Relaxed surfaces of Ba2CuSi3 (P6/mmm)

Miller indices refer to the conventional cell with roughly a = 8.2 Å, c = 4.9 Å. A slab's termination, or an adsorbate's site, needn't be the most stable one. Unless it was free, the lattice is the bulk crystal's, which may come from another functional.

A (20-21) slab (16 Ba, 8 Cu and 24 Si atoms), relaxed in r2SCAN+rVV10:
48
Lattice="8.292 0 0 4.146 12.3305 0 0 0 25.5405" pbc="T T F"
Si 8.292 7.676 7.994
Ba 4.146 4.061 8.126
Si 2.088 1.443 8.178
Si 6.204 1.443 8.179
Ba 8.292 4.103 8.256
Ba 6.265 10.369 8.283
Ba 10.319 10.369 8.282
Cu 4.146 7.348 8.421
Si 8.292 0.606 8.896
Cu 4.146 0.654 8.948
Si 6.313 6.862 8.916
Si 10.271 6.862 8.916
Si 2.101 5.347 10.76
Si 6.191 5.347 10.76
Cu 4.146 11.453 10.775
Si 8.292 11.495 10.778
Ba 2.094 1.997 11.395
Ba 6.198 1.997 11.395
Ba 4.146 8.142 11.406
Ba 8.292 8.115 11.392
Cu 4.146 4.684 11.762
Si 8.292 4.665 11.752
Si 6.215 10.852 11.76
Si 10.369 10.853 11.76
Si 4.146 3.376 13.789
Cu 8.292 3.357 13.778
Si 6.215 9.518 13.781
Si 10.369 9.519 13.78
Ba 2.052 6.043 14.145
Ba 6.24 6.043 14.145
Ba 4.146 12.229 14.135
Ba 8.292 12.255 14.148
Si 2.045 2.693 14.78
Si 6.247 2.694 14.781
Cu 4.146 8.918 14.765
Si 8.292 8.876 14.763
Si 2.167 1.179 16.625
Si 6.125 1.179 16.625
Si 4.146 7.435 16.645
Cu 8.292 7.387 16.593
Cu 8.292 0.693 17.119
Ba 4.146 3.938 17.284
Ba 6.265 10.002 17.258
Ba 10.319 10.002 17.258
Ba 8.292 3.98 17.414
Si 6.234 6.598 17.361
Si 10.35 6.598 17.362
Si 4.146 0.365 17.547

A (0001) slab (12 Ba, 6 Cu and 18 Si atoms), relaxed in r2SCAN+rVV10 with the first 16 atoms held:
36
Lattice="8.292 0 0 -4.146 7.1811 0 0 0 30.8355" pbc="T T F"
Ba 0 0 12.912
Ba 4.146 0 12.912
Ba -2.073 3.591 12.912
Ba 2.073 3.591 12.912
Si 2.079 1.2 15.418
Si 6.213 1.2 15.418
Si 0 2.401 15.418
Cu 4.146 2.394 15.418
Cu 0 4.787 15.418
Si 4.146 4.781 15.418
Si -2.067 5.981 15.418
Si 2.067 5.981 15.418
Ba 0 0 17.924
Ba 4.146 0 17.924
Ba -2.073 3.591 17.924
Ba 2.073 3.591 17.924
Ba -2.073 3.591 8.191
Ba 2.073 3.591 8.191
Si 2.099 1.178 10.381
Si 6.193 1.178 10.381
Si 0 2.342 10.431
Cu 4.146 2.397 10.381
Cu 0 4.784 10.381
Si 4.146 4.839 10.431
Si -2.047 6.003 10.381
Si 2.047 6.003 10.381
Si 2.047 1.222 20.416
Si 6.245 1.222 20.416
Si 0 2.437 20.418
Cu 4.146 2.385 20.425
Si 4.146 4.744 20.418
Cu 0 4.796 20.425
Si -2.099 5.959 20.416
Si 2.099 5.959 20.416
Ba 0 0 22.644
Ba 4.146 0 22.594

A (10-11) slab (24 Ba, 12 Cu and 36 Si atoms), relaxed in r2SCAN+rVV10:
72
Lattice="8.292 0 0 0 17.5141 0 0 0 28.1296" pbc="T T F"
Ba 4.146 0.353 7.939
Ba 0 0.307 8.007
Si 0 3.524 8.745
Si 4.146 12.207 8.823
Cu 4.146 3.244 9.115
Cu 0 11.649 9.075
Si 1.996 2.47 9.345
Si 6.296 2.47 9.345
Si 2.194 11.133 9.425
Si 6.098 11.133 9.425
Ba 2.025 5.96 9.84
Ba 6.267 5.96 9.84
Ba 2.058 14.483 9.934
Ba 6.234 14.483 9.934
Si 2.098 0.387 10.57
Si 6.194 0.387 10.57
Si 2.068 9.187 10.712
Si 6.224 9.187 10.712
Cu 0 8.207 11.311
Si 4.146 8.188 11.334
Si 0 16.912 11.253
Cu 4.146 16.926 11.251
Ba 0 2.8 12.082
Ba 4.146 2.822 12.108
Ba 0 11.568 12.153
Ba 4.146 11.592 12.199
Si 0 6.222 12.598
Cu 4.146 6.197 12.581
Si 4.146 15.001 12.612
Cu 0 14.997 12.659
Si 2.08 5.255 13.301
Si 6.212 5.255 13.301
Si 2.07 14.038 13.353
Si 6.222 14.038 13.353
Ba 2.073 8.681 14.065
Ba 6.219 8.681 14.065
Ba 2.073 17.438 14.065
Ba 6.219 17.438 14.065
Si 2.076 3.324 14.777
Si 6.216 3.324 14.777
Si 2.066 12.107 14.828
Si 6.226 12.107 14.828
Si 0 2.361 15.517
Cu 4.146 2.365 15.47
Si 4.146 11.14 15.531
Cu 0 11.165 15.548
Ba 0 5.77 15.931
Ba 4.146 5.794 15.976
Ba 0 14.54 16.021
Ba 4.146 14.562 16.048
Si 0 9.174 16.796
Cu 4.146 9.156 16.819
Cu 0 0.436 16.879
Si 4.146 0.45 16.876
Si 2.078 8.176 17.417
Si 6.214 8.176 17.417
Si 2.048 16.975 17.559
Si 6.244 16.975 17.559
Ba 2.088 2.879 18.196
Ba 6.204 2.879 18.196
Ba 2.121 11.402 18.289
Ba 6.171 11.402 18.289
Si 1.952 6.229 18.705
Si 6.34 6.229 18.705
Si 2.15 14.892 18.784
Si 6.142 14.892 18.784
Cu 0 14.118 19.015
Cu 4.146 5.713 19.054
Si 0 5.155 19.306
Si 4.146 13.838 19.384
Ba 4.146 17.055 20.123
Ba 0 17.009 20.19

A (30-31) slab (20 Ba, 10 Cu and 30 Si atoms), relaxed in r2SCAN+rVV10:
60
Lattice="8.292 0 0 4.146 16.6623 0 0 0 26.6122" pbc="T T F"
Si 8.335 12.436 7.916
Ba 6.451 15.037 7.909
Cu 4.181 12.157 8.4
Ba 4.131 8.951 8.734
Ba 8.262 9.013 8.848
Si 10.296 11.771 8.96
Si 6.353 11.864 9.027
Si 2.068 6.408 9.249
Si 6.19 6.394 9.255
Si 4.141 0.292 10.028
Ba 2.124 3.117 9.981
Ba 6.155 3.093 9.951
Si 8.28 5.703 10.112
Cu 4.127 5.774 10.167
Cu 8.293 0.119 10.44
Si 6.167 10.716 11.106
Si 10.372 10.689 11.084
Ba 4.093 13.575 11.139
Si 6.288 16.295 11.078
Si 10.285 16.42 11.14
Ba 8.339 13.561 11.173
Cu 8.269 4.598 12.226
Si 4.129 4.664 12.247
Cu 4.124 10.235 12.195
Si 8.277 10.226 12.196
Ba 2.075 7.526 12.329
Ba 6.195 7.53 12.321
Ba 4.077 1.428 13.306
Ba 8.297 1.428 13.306
Si 6.211 4.143 13.308
Si 2.03 4.215 13.327
Si 6.176 15.303 13.285
Si 10.357 15.374 13.304
Ba 6.221 11.992 14.283
Ba 10.341 11.987 14.291
Si 4.131 9.292 14.416
Cu 8.27 9.283 14.417
Cu 4.123 14.92 14.386
Si 8.274 14.854 14.366
Ba 4.193 5.957 15.439
Si 6.139 3.097 15.472
Si 2.142 3.223 15.535
Ba 8.239 5.943 15.473
Si 6.226 8.829 15.528
Si 10.312 8.802 15.506
Cu 8.293 2.736 16.172
Cu 8.273 13.744 16.446
Si 4.134 13.815 16.501
Si 4.141 2.563 16.584
Ba 6.27 16.401 16.632
Ba 10.301 16.424 16.661
Si 6.214 13.109 17.363
Si 10.336 13.124 17.357
Si 2.207 7.653 17.585
Si 6.15 7.747 17.652
Ba 4.116 10.504 17.764
Ba 8.277 10.567 17.879
Cu 8.327 7.36 18.212
Ba 2.305 4.48 18.704
Si 4.189 7.082 18.697
